Relaxed structures from a DFT study of an O vacancy near the interface of amorphous HfO2 on amorphous InGaZnO4

They can include metastable forms and reference structures, such as a clean host or a free molecule. Learned potentials proposed many of the starting structures, and made any amorphous part.

A periodic cell (Ga20Hf40In20O159Zn20, charge +2), relaxed in r2SCAN:
259
Lattice="11 0 0 0 11 0 0 0 26.3517" pbc="T T T"
O 7.793 1.216 0.066
O 5.978 8.475 0.165
In 1.642 9.378 0.184
O 5.166 0.116 0.43
O 4.283 5.776 0.466
Ga 0.773 4.365 0.674
O 3.35 8.333 0.682
In 9.568 2.125 0.938
O 10.323 5.652 0.903
Zn 5.237 2.058 0.987
O 0.161 8.017 1.069
O 7.617 9.873 1.537
Zn 6.938 7.551 1.613
O 7.157 5.469 1.671
In 4.79 9.611 1.827
O 0.702 10.34 1.832
In 1.866 1.069 1.935
O 0.636 2.819 1.906
In 9.668 9.592 1.882
O 1.775 5.352 1.972
Zn 7.251 0.666 2.134
O 3.63 2.187 2.179
Ga 8.948 5.55 2.285
In 3.568 6.652 2.262
O 8.748 7.513 2.314
O 6.548 2.449 2.422
Ga 0.586 6.782 2.412
O 9.242 0.865 2.667
O 9.178 3.687 2.654
Zn 6.152 4.259 2.843
O 5.316 7.783 2.797
O 3.168 10.482 2.847
Zn 2.942 3.823 2.858
O 1.91 7.834 3.114
O 5.818 10.877 3.409
O 4.49 4.909 3.457
O 10.425 5.959 3.634
Ga 1.573 9.629 3.58
Zn 4.225 0.994 3.719
In 0.084 3.865 3.768
Zn 8.127 2.507 3.903
O 10.34 9.314 3.935
O 1.209 0.641 4.105
O 1.98 3.988 4.55
O 7.667 5.979 4.511
In 9.118 7.626 4.539
In 10.186 0.399 4.625
In 5.771 7.188 4.752
Ga 6.817 10.384 4.848
O 3.637 6.811 4.933
O 7.28 8.656 4.983
O 6.779 3.247 5.124
O 8.165 0.67 5.24
O 10.181 2.66 5.191
O 3.744 1.759 5.416
O 2.054 9.434 5.434
In 3.639 4.787 5.541
Ga 7.27 4.824 5.901
In 2.033 0.622 6.096
Zn 5.431 2.149 6.131
Ga 2.988 8.006 6.122
O 5.638 5.619 6.304
O 5.981 0.079 6.354
O 9.917 7.527 6.491
O 10.971 10.757 6.52
O 4.758 8.449 6.699
Zn 0.39 8.811 6.775
Ga 10.642 3.06 6.938
Ga 7.758 0.952 7.096
O 0.091 4.77 7.423
O 8.348 4.881 7.405
O 1.831 7.44 7.422
Ga 4.893 10.109 7.484
O 1.007 1.931 7.617
O 3.299 4.477 7.572
Ga 9.769 6.092 7.586
Zn 5.58 6.966 7.722
O 3.162 10.709 7.706
O 6.485 2.193 7.775
O 9.212 2.157 7.777
Zn 1.765 5.604 8.077
O 8.495 10.589 8.097
In 10.424 0.408 8.479
O 7.242 7.247 8.668
In 7.832 3.429 8.946
O 0.607 9.536 8.854
O 5.781 10.341 9.06
Zn 2.048 2.277 9.159
Ga 4.248 4.486 9.243
Ga 2.4 9.965 9.241
O 4.569 6.392 9.256
O 10.286 6.649 9.335
In 7.631 9.155 9.264
Zn 5.576 1.351 9.458
O 3.968 2.63 9.521
O 6.147 4.423 10.014
O 3.672 8.854 9.956
O 2.443 5.368 10.104
Ga 10.939 8.299 10.064
O 2.186 0.436 10.284
O 7.244 1.914 10.371
O 10.112 0.914 10.475
In 6.404 6.535 10.522
Ga 3.216 7.097 10.514
O 9.067 3.918 10.607
O 9.332 9.009 10.645
Ga 9.689 5.642 10.775
O 1.36 2.736 10.957
Ga 4.987 9.789 11.022
O 1.44 7.847 11.06
O 6.57 8.73 11.102
O 5.116 0.61 11.294
In 8.345 0.569 11.456
In 3.447 1.778 11.525
Zn 0.695 0.528 11.552
Ga 1.779 4.392 11.625
O 8.241 6.374 11.624
Zn 6.867 3.253 11.761
O 0.04 5.161 11.925
O 4.624 6.675 11.873
O 3.58 3.845 12.081
In 9.998 3.15 12.394
In 8.637 8.378 12.576
O 0.409 9.909 12.614
O 4.294 9.309 12.691
Ga 4.572 5.121 12.827
Ga 1.133 8.25 12.923
O 8.08 2.097 13.033
O 10.923 1.508 13.228
O 6.279 4.438 13.168
O 8.266 10.443 13.165
O 2.813 0.978 13.342
O 2.053 6.592 13.434
O 10.466 7.431 13.385
Zn 5.571 8.119 13.374
O 1.322 3.92 13.555
Zn 7.839 5.706 13.669
O 7.266 7.525 13.835
O 9.479 4.513 14.027
Zn 3.428 10.264 14.041
Zn 10.349 10.664 13.963
Hf 0.266 5.671 14.138
Hf 1.57 2.137 14.386
O 4.292 5.391 14.657
O 2.018 8.767 14.658
Hf 7.681 0.958 14.803
O 5.883 2.255 15.169
Hf 3.079 6.983 15.201
O 4.784 8.079 15.247
Hf 5.73 4.213 15.431
O 9.252 10.904 15.524
O 0.842 0.283 15.619
O 7.411 5.157 15.684
O 6.234 10.843 15.736
O 3.051 2.59 15.8
O 0.3 2.859 15.843
O 1.699 5.561 15.895
O 10.274 6.055 15.971
O 3.559 10.574 15.993
O 8.69 2.275 16.115
Hf 9.243 4.293 16.209
Hf 4.613 1.221 16.465
Hf 1.604 9.62 16.538
Hf 10.385 1.159 16.748
Hf 5.817 9.037 16.678
O 7.622 8.355 16.766
O 2.543 7.754 17.086
O 10.948 8.415 17.171
Hf 1.792 3.382 17.347
O 5.375 4.318 17.373
Hf 0.669 6.475 17.48
O 10.824 4.229 17.683
O 5.216 7.37 17.904
O 5.766 1.469 18.05
O 8.294 4.536 18.009
Hf 9.038 8.858 18.052
O 0.911 1.8 18.237
O 10.052 10.816 18.167
O 3.348 2.31 18.287
Hf 6.722 6.012 18.261
O 2.264 10.219 18.281
O 5.07 9.901 18.456
O 2.063 5.103 18.57
Hf 3.648 8.443 18.972
O 7.836 10.241 18.996
O 8.139 7.223 19.096
Hf 5.071 3.229 19.158
O 10.577 6.088 19.319
Hf 9.795 3.989 19.393
O 1.692 7.677 19.55
Hf 2.457 0.805 19.601
Hf 6.195 0.286 19.799
O 5.85 5.231 19.795
O 10.017 8.837 19.986
O 6.734 2.562 20.087
Hf 9.492 10.967 20.19
O 9.775 2.081 20.276
O 4.426 1.298 20.363
Hf 1.371 5.731 20.4
O 2.981 9.867 20.539
O 0.582 0.099 20.588
O 8.574 4.915 20.625
O 4.227 7.534 20.634
O 4.047 3.888 20.806
O 0.337 4.059 20.806
Hf 9.203 6.888 20.928
Hf 0.958 9.046 20.878
O 7.798 0.46 21.183
O 2.141 2.046 21.277
O 5.813 9.923 21.418
Hf 7.323 3.626 21.669
Hf 4.577 5.75 21.686
O 0.148 7.114 21.706
Hf 0.271 2.187 21.787
O 7.825 7.988 21.887
O 2.468 5.982 22.032
Hf 3.981 2.365 22.315
Hf 4.071 9.247 22.297
O 9.74 9.988 22.298
O 6.434 5.288 22.355
Hf 7.572 9.92 22.533
O 2.016 8.733 22.571
O 3.92 0.248 22.822
O 6.028 2.485 22.833
O 8.923 5.856 22.903
O 8.679 2.924 22.992
O 4.988 7.455 23.104
O 4.05 4.325 23.248
O 0.537 0.832 23.388
O 0.338 3.377 23.445
Hf 1.438 7.019 23.502
Hf 7.172 6.813 23.595
O 8.398 0.213 24.103
O 3.127 2.12 24.238
Hf 9.663 4.418 24.178
O 7.098 8.828 24.193
Hf 10.281 10.482 24.295
O 6.042 0.333 24.488
Hf 7.23 2.05 24.505
O 3.845 9.323 24.528
O 0.002 6.04 24.594
O 2.861 6.431 24.727
O 0.484 8.672 24.779
Hf 4.044 0.298 24.868
O 5.78 5.909 24.901
Hf 1.12 2.093 24.961
Hf 3.957 4.409 25.228
O 8.082 3.759 25.291
O 8.323 6.509 25.343
Hf 4.495 7.491 25.378
O 5.454 3.048 25.682
O 10.708 0.796 25.824
Hf 7.197 10.129 25.849
O 10.603 3.374 25.867
Hf 10.053 7.318 25.858
O 9.224 9.308 25.862
O 2.161 3.733 25.954
O 2.308 0.441 26.106
Zn 6.923 5.011 26.185

A periodic cell (Ga20Hf40In20O159Zn20), relaxed in r2SCAN:
259
Lattice="11 0 0 0 11 0 0 0 26.3517" pbc="T T T"
O 7.799 1.238 0.015
O 5.962 8.534 0.195
In 1.602 9.38 0.242
O 5.114 0.179 0.495
O 4.266 5.874 0.532
Ga 0.685 4.381 0.71
O 3.331 8.374 0.746
O 10.254 5.667 0.924
In 9.521 2.137 0.956
Zn 5.206 2.118 1.05
O 0.101 8.04 1.087
O 7.604 9.938 1.507
O 7.103 5.466 1.648
Zn 6.883 7.52 1.607
O 0.584 2.849 1.936
In 9.633 9.631 1.909
In 4.779 9.655 1.881
O 0.675 10.356 1.869
In 1.822 1.098 1.985
O 1.727 5.394 1.969
Zn 7.237 0.709 2.139
O 3.584 2.22 2.217
Ga 8.878 5.576 2.312
O 8.698 7.548 2.291
O 6.555 2.485 2.436
In 3.525 6.696 2.365
Ga 0.537 6.81 2.425
O 9.242 0.856 2.652
O 9.135 3.717 2.691
O 5.3 7.824 2.818
Zn 2.893 3.853 2.89
Zn 6.144 4.291 2.941
O 3.142 10.508 2.89
O 1.851 7.868 3.135
O 5.795 10.924 3.416
O 4.442 4.943 3.469
O 10.372 6.003 3.643
Ga 1.532 9.664 3.614
Zn 4.193 1.026 3.756
In 0.04 3.916 3.803
Zn 8.092 2.554 3.959
O 10.315 9.36 3.953
O 1.182 0.698 4.111
O 7.626 6.05 4.463
In 9.096 7.678 4.546
In 10.16 0.453 4.644
O 1.939 4.071 4.564
In 5.749 7.303 4.792
O 3.608 6.885 4.93
Ga 6.802 10.466 4.865
O 7.282 8.742 4.97
O 6.686 3.375 5.081
O 8.125 0.791 5.202
O 10.151 2.697 5.209
O 3.71 1.84 5.422
O 2.032 9.488 5.45
In 3.616 4.858 5.558
Ga 7.238 4.925 5.887
In 2.008 0.697 6.11
Zn 5.39 2.231 6.164
Ga 2.98 8.074 6.152
O 5.959 0.169 6.35
O 5.63 5.747 6.325
O 9.937 7.592 6.464
O 10.978 10.835 6.52
O 4.756 8.558 6.667
Zn 0.378 8.89 6.786
Ga 10.617 3.128 6.959
Ga 7.76 1.034 7.099
O 0.122 4.846 7.319
O 8.359 4.972 7.341
O 1.826 7.52 7.452
Ga 4.899 10.202 7.508
O 0.989 2.002 7.644
O 3.269 4.534 7.578
Ga 9.798 6.15 7.552
Zn 5.652 7.127 7.737
O 3.16 10.808 7.704
O 9.192 2.224 7.782
O 6.485 2.27 7.765
O 8.53 10.608 7.963
Zn 1.744 5.681 8.12
In 10.397 0.487 8.487
O 7.294 7.458 8.671
In 7.772 3.577 8.93
O 0.623 9.636 8.876
Zn 2.119 2.393 9.108
O 5.765 10.463 9.085
Ga 4.27 4.608 9.209
O 4.537 6.561 9.198
Ga 2.418 10.074 9.243
O 10.42 6.667 9.275
In 7.693 9.352 9.402
Zn 5.619 1.47 9.511
O 3.991 2.715 9.534
O 6.112 4.615 9.814
Ga 0.019 8.299 10.025
O 3.681 8.977 9.974
O 2.502 5.444 10.118
O 9.386 3.996 10.188
O 2.178 0.526 10.324
O 7.239 2.18 10.444
O 10.126 1 10.537
In 6.431 6.626 10.467
Ga 3.268 7.192 10.506
Ga 9.773 5.692 10.732
O 9.447 8.919 10.708
O 1.414 2.913 10.903
Ga 5.012 9.867 11.04
O 1.502 7.886 11.057
O 6.529 8.712 11.165
In 8.136 0.451 11.403
O 5.159 0.693 11.351
Zn 0.692 0.291 11.541
In 3.455 1.836 11.547
In 10.39 2.885 11.648
O 8.267 6.306 11.56
Ga 1.896 4.54 11.698
O 0.062 5.12 11.92
O 4.661 6.691 11.873
Zn 6.846 3.088 12.051
O 3.665 3.887 12.082
In 8.669 8.331 12.599
O 4.296 9.336 12.692
O 0.519 9.886 12.759
Ga 4.638 5.161 12.854
Ga 1.156 8.181 12.928
O 10.954 1.516 13.144
O 7.938 1.869 13.083
O 8.363 10.338 13.247
O 6.321 4.437 13.264
O 10.495 7.373 13.341
Zn 5.591 8.12 13.332
O 2.853 1.053 13.394
O 2.096 6.535 13.371
O 1.42 3.931 13.57
Zn 7.921 5.664 13.57
O 7.266 7.429 13.803
Zn 10.274 10.69 13.938
Zn 3.298 10.238 13.969
O 9.419 4.54 14.071
Hf 0.215 5.606 14.109
Hf 1.492 2.143 14.388
O 4.295 5.337 14.686
O 1.988 8.695 14.685
Hf 7.657 0.861 14.809
O 5.86 2.212 15.119
Hf 3.079 6.957 15.175
O 4.816 8.005 15.228
Hf 5.732 4.169 15.472
O 9.228 10.844 15.592
O 0.821 0.335 15.663
O 6.165 10.744 15.726
O 0.183 2.913 15.801
O 2.953 2.472 15.93
O 1.692 5.599 15.867
O 10.245 6.127 15.918
O 3.497 10.492 15.927
O 7.34 5.175 15.996
O 8.619 2.259 16.073
Hf 9.304 4.279 16.169
Hf 4.582 1.113 16.298
Hf 1.618 9.67 16.561
Hf 10.297 1.186 16.732
O 7.683 8.341 16.723
Hf 5.848 8.898 16.687
O 2.624 7.789 17.102
O 10.96 8.446 17.166
Hf 1.738 3.431 17.382
O 5.208 4.091 17.359
Hf 0.651 6.487 17.454
O 10.917 4.498 17.553
O 5.331 7.147 17.886
O 5.428 1.277 18.043
Hf 9.068 8.845 18.028
O 8.474 4.303 18.067
Hf 6.906 5.779 18.157
O 10.07 10.831 18.191
O 0.353 2.214 18.302
O 2.191 10.424 18.266
O 2.133 5.149 18.491
O 5.075 9.634 18.504
O 3.01 2.386 18.629
Hf 3.685 8.132 18.922
O 7.833 10.219 18.933
O 8.243 7.078 19.011
Hf 5.012 3.08 19.16
Hf 10.086 3.87 19.321
O 10.7 6.03 19.391
O 1.608 7.728 19.458
O 6.231 4.787 19.693
Hf 6.184 0.131 19.793
Hf 2.564 0.707 19.777
O 6.701 2.275 20.004
O 10.007 8.827 19.985
Hf 9.55 10.975 20.169
O 3.797 6.673 20.28
O 9.806 2.036 20.449
Hf 1.593 5.793 20.363
O 4.437 1.157 20.464
O 3.082 9.629 20.532
O 0.649 0.039 20.63
O 8.813 4.731 20.659
O 0.6 4.014 20.752
O 4.21 3.803 20.915
Hf 9.28 6.751 20.888
Hf 0.937 8.992 20.89
O 7.816 0.309 21.163
O 2.206 1.959 21.439
Hf 7.282 3.612 21.427
O 5.799 9.812 21.419
O 0.185 7.12 21.712
Hf 0.32 2.245 21.842
O 7.851 7.9 21.829
Hf 4.455 5.642 21.934
O 2.352 5.809 22.235
O 6.437 5.261 22.3
O 9.804 9.886 22.35
Hf 4.018 2.325 22.416
Hf 4.041 9.329 22.403
Hf 7.633 9.792 22.48
O 2.02 8.716 22.609
O 6.074 2.473 22.788
O 3.947 0.253 22.915
O 8.656 2.961 22.927
O 8.947 5.875 22.882
O 4.885 7.465 22.915
O 0.525 0.841 23.433
O 4.026 4.245 23.387
O 0.324 3.402 23.496
Hf 7.17 6.776 23.548
Hf 1.394 7.009 23.544
O 8.377 0.164 24.052
O 6.984 8.808 24.148
Hf 9.601 4.421 24.158
O 3.111 2.081 24.343
Hf 10.288 10.451 24.301
Hf 7.321 2.021 24.375
O 6.007 0.426 24.567
O 10.965 6.044 24.636
O 3.837 9.338 24.597
O 2.847 6.475 24.788
O 0.467 8.684 24.829
O 5.726 5.997 24.878
Hf 4.022 0.317 24.995
Hf 1.076 2.082 25.01
O 8.013 3.755 25.232
O 8.294 6.482 25.292
Hf 3.849 4.491 25.359
Hf 4.479 7.539 25.469
O 9.162 9.289 25.811
Hf 7.189 10.162 25.829
O 10.675 0.783 25.85
O 5.375 3.263 25.871
O 10.537 3.377 25.886
Hf 9.988 7.312 25.878
O 2.089 3.747 26.01
O 2.265 0.441 26.177
Zn 6.762 4.892 26.185

A periodic cell (Ga20Hf40In20O159Zn20), relaxed in r2SCAN:
259
Lattice="11 0 0 0 11 0 0 0 26.3517" pbc="T T T"
O 7.773 1.219 0.055
O 5.969 8.47 0.155
In 1.645 9.372 0.173
O 5.155 0.118 0.41
O 4.268 5.775 0.461
Ga 0.764 4.37 0.672
O 3.35 8.333 0.682
In 9.545 2.142 0.938
O 10.3 5.642 0.899
Zn 5.249 2.063 0.992
O 0.179 8.004 1.053
O 7.586 9.884 1.535
Zn 6.939 7.567 1.621
O 7.142 5.475 1.697
In 4.792 9.625 1.824
O 0.711 10.336 1.81
In 1.854 1.078 1.931
O 0.627 2.831 1.899
In 9.662 9.622 1.865
O 1.769 5.363 1.958
Zn 7.265 0.681 2.154
O 3.626 2.198 2.159
Ga 8.936 5.561 2.302
In 3.571 6.656 2.271
O 8.764 7.536 2.274
O 6.562 2.464 2.405
Ga 0.59 6.792 2.412
O 9.273 0.825 2.615
O 9.17 3.688 2.662
O 5.314 7.804 2.791
O 3.166 10.496 2.832
Zn 2.95 3.826 2.865
Zn 6.17 4.259 2.933
O 1.913 7.843 3.11
O 5.805 10.899 3.399
O 4.477 4.937 3.455
O 10.418 5.974 3.623
Ga 1.571 9.639 3.573
Zn 4.215 1.01 3.716
In 0.088 3.882 3.771
O 10.358 9.336 3.915
Zn 8.139 2.542 3.957
O 1.208 0.673 4.074
O 1.984 4.021 4.539
O 7.663 6.036 4.466
In 9.129 7.664 4.529
In 10.19 0.418 4.618
In 5.766 7.268 4.766
Ga 6.816 10.438 4.844
O 3.636 6.863 4.939
O 7.3 8.714 4.939
O 6.723 3.35 5.07
O 8.154 0.755 5.182
O 10.167 2.677 5.177
O 3.745 1.8 5.398
O 2.076 9.477 5.416
In 3.634 4.844 5.547
Ga 7.264 4.905 5.879
In 2.035 0.664 6.078
Zn 5.422 2.201 6.147
Ga 3.009 8.065 6.141
O 5.993 0.142 6.343
O 5.654 5.718 6.318
O 9.955 7.566 6.455
O 0.002 10.797 6.503
O 4.783 8.54 6.669
Zn 0.399 8.859 6.783
Ga 10.63 3.107 6.934
Ga 7.785 0.997 7.086
O 0.14 4.825 7.298
O 8.379 4.945 7.337
O 1.846 7.511 7.436
Ga 4.922 10.184 7.504
O 1.008 1.978 7.605
O 3.276 4.514 7.571
Ga 9.813 6.127 7.551
Zn 5.675 7.102 7.73
O 3.178 10.786 7.695
O 6.509 2.236 7.763
O 9.214 2.192 7.762
O 8.548 10.579 7.97
Zn 1.754 5.672 8.106
In 10.421 0.457 8.473
O 7.311 7.431 8.676
In 7.784 3.55 8.922
O 0.631 9.597 8.88
Zn 2.153 2.397 9.045
O 5.783 10.44 9.085
Ga 4.287 4.597 9.195
O 4.55 6.548 9.198
Ga 2.426 10.057 9.23
O 10.435 6.64 9.277
In 7.708 9.327 9.412
Zn 5.654 1.452 9.509
O 4.013 2.699 9.515
O 6.124 4.596 9.804
Ga 0.028 8.271 10.043
O 3.675 8.965 9.993
O 9.423 3.983 10.135
O 2.502 5.44 10.109
O 2.158 0.506 10.307
O 10.127 0.933 10.528
O 7.277 2.167 10.47
In 6.442 6.606 10.473
Ga 3.272 7.177 10.507
Ga 9.768 5.671 10.736
O 9.441 8.86 10.722
O 1.431 2.913 10.84
Ga 5.021 9.854 11.045
O 1.499 7.847 11.096
O 6.53 8.691 11.16
O 5.166 0.686 11.334
In 8.12 0.42 11.467
In 3.447 1.815 11.507
In 10.426 2.828 11.55
Zn 0.705 0.217 11.556
O 8.265 6.26 11.586
Ga 1.882 4.526 11.676
O 0.045 5.086 11.936
O 4.649 6.679 11.877
Zn 6.828 3.056 12.07
O 3.646 3.866 12.071
In 8.695 8.303 12.636
O 4.332 9.349 12.714
O 0.415 9.808 12.748
Ga 4.618 5.141 12.844
Ga 1.128 8.135 12.965
O 10.93 1.501 13.112
O 7.84 1.827 13.167
O 2.798 0.972 13.309
O 6.29 4.41 13.269
Zn 5.591 8.098 13.337
O 8.354 10.306 13.3
O 2.055 6.493 13.437
O 10.483 7.305 13.435
O 1.411 3.888 13.546
Zn 7.899 5.636 13.618
O 7.26 7.415 13.81
Zn 3.406 10.261 14.035
Zn 10.249 10.7 13.951
O 9.402 4.507 14.152
Hf 0.203 5.512 14.15
Hf 1.507 2.096 14.343
O 4.274 5.341 14.673
O 2.02 8.687 14.678
Hf 7.643 0.884 14.915
Hf 3.057 6.914 15.213
O 4.768 8.013 15.234
O 5.848 2.234 15.268
Hf 5.709 4.194 15.479
O 0.812 0.259 15.617
O 9.248 10.865 15.641
O 3.007 2.525 15.797
O 0.288 2.837 15.832
O 6.142 10.789 15.769
O 7.328 5.203 15.892
O 1.696 5.475 15.941
O 10.28 6.019 16.047
O 3.501 10.54 15.988
O 8.672 2.253 16.201
Hf 9.194 4.279 16.242
Hf 4.553 1.192 16.499
Hf 1.588 9.597 16.511
Hf 5.778 8.977 16.669
Hf 10.374 1.151 16.779
O 7.599 8.344 16.759
O 2.525 7.71 17.1
O 10.936 8.397 17.185
Hf 1.782 3.358 17.322
O 5.269 4.291 17.404
Hf 0.667 6.452 17.494
O 10.797 4.144 17.708
O 5.197 7.332 17.918
Hf 9.027 8.85 18.031
O 5.756 1.442 18.069
O 8.269 4.468 18.097
O 0.924 1.761 18.249
Hf 6.729 5.962 18.214
O 10.049 10.8 18.211
O 3.344 2.262 18.273
O 2.238 10.172 18.283
O 5.036 9.874 18.454
O 2.049 5.058 18.594
Hf 3.627 8.411 18.965
O 7.817 10.212 19.005
O 8.14 7.188 19.068
Hf 5.056 3.201 19.165
O 10.572 6.047 19.331
Hf 9.784 3.95 19.416
Hf 2.435 0.774 19.585
O 1.68 7.641 19.562
Hf 6.178 0.263 19.792
O 5.877 5.181 19.792
O 10 8.806 19.989
O 6.721 2.532 20.098
Hf 9.475 10.933 20.203
O 9.768 2.044 20.3
O 4.408 1.279 20.369
Hf 1.358 5.691 20.406
O 2.964 9.838 20.541
O 0.57 0.068 20.602
O 4.215 7.512 20.638
O 8.593 4.897 20.678
O 4.021 3.881 20.806
O 0.334 4.025 20.836
Hf 9.184 6.879 20.918
Hf 0.946 9.016 20.874
O 7.775 0.44 21.186
O 2.13 2.018 21.268
O 5.791 9.903 21.423
Hf 7.289 3.629 21.658
Hf 4.562 5.738 21.681
O 0.126 7.095 21.714
Hf 0.267 2.151 21.788
O 7.803 7.979 21.883
O 2.453 5.972 22.04
Hf 3.961 2.349 22.307
Hf 4.051 9.233 22.297
O 9.717 9.972 22.306
O 6.414 5.291 22.36
Hf 7.548 9.914 22.539
O 1.996 8.718 22.575
O 3.902 0.234 22.818
O 5.999 2.479 22.828
O 8.905 5.868 22.936
O 8.632 2.929 23.003
O 4.973 7.453 23.115
O 4.034 4.318 23.249
O 0.532 0.808 23.395
O 0.305 3.349 23.448
Hf 1.413 7.006 23.504
Hf 7.158 6.811 23.603
O 8.386 0.211 24.104
O 3.1 2.108 24.221
Hf 9.641 4.405 24.182
O 7.102 8.819 24.201
Hf 10.263 10.473 24.3
O 6.032 0.315 24.464
Hf 7.2 2.054 24.503
O 3.821 9.321 24.534
O 10.982 6.028 24.606
O 2.843 6.43 24.727
O 0.462 8.663 24.776
Hf 4.031 0.298 24.863
O 5.767 5.894 24.904
Hf 1.103 2.084 24.964
Hf 3.951 4.404 25.227
O 8.06 3.761 25.306
O 8.293 6.519 25.369
Hf 4.481 7.485 25.382
O 5.425 3.013 25.655
O 10.688 0.796 25.821
O 10.589 3.373 25.866
O 2.146 3.731 25.942
Hf 10.035 7.31 25.875
O 9.215 9.313 25.88
Hf 7.18 10.135 25.851
O 2.295 0.444 26.094
Zn 6.932 5.044 26.208
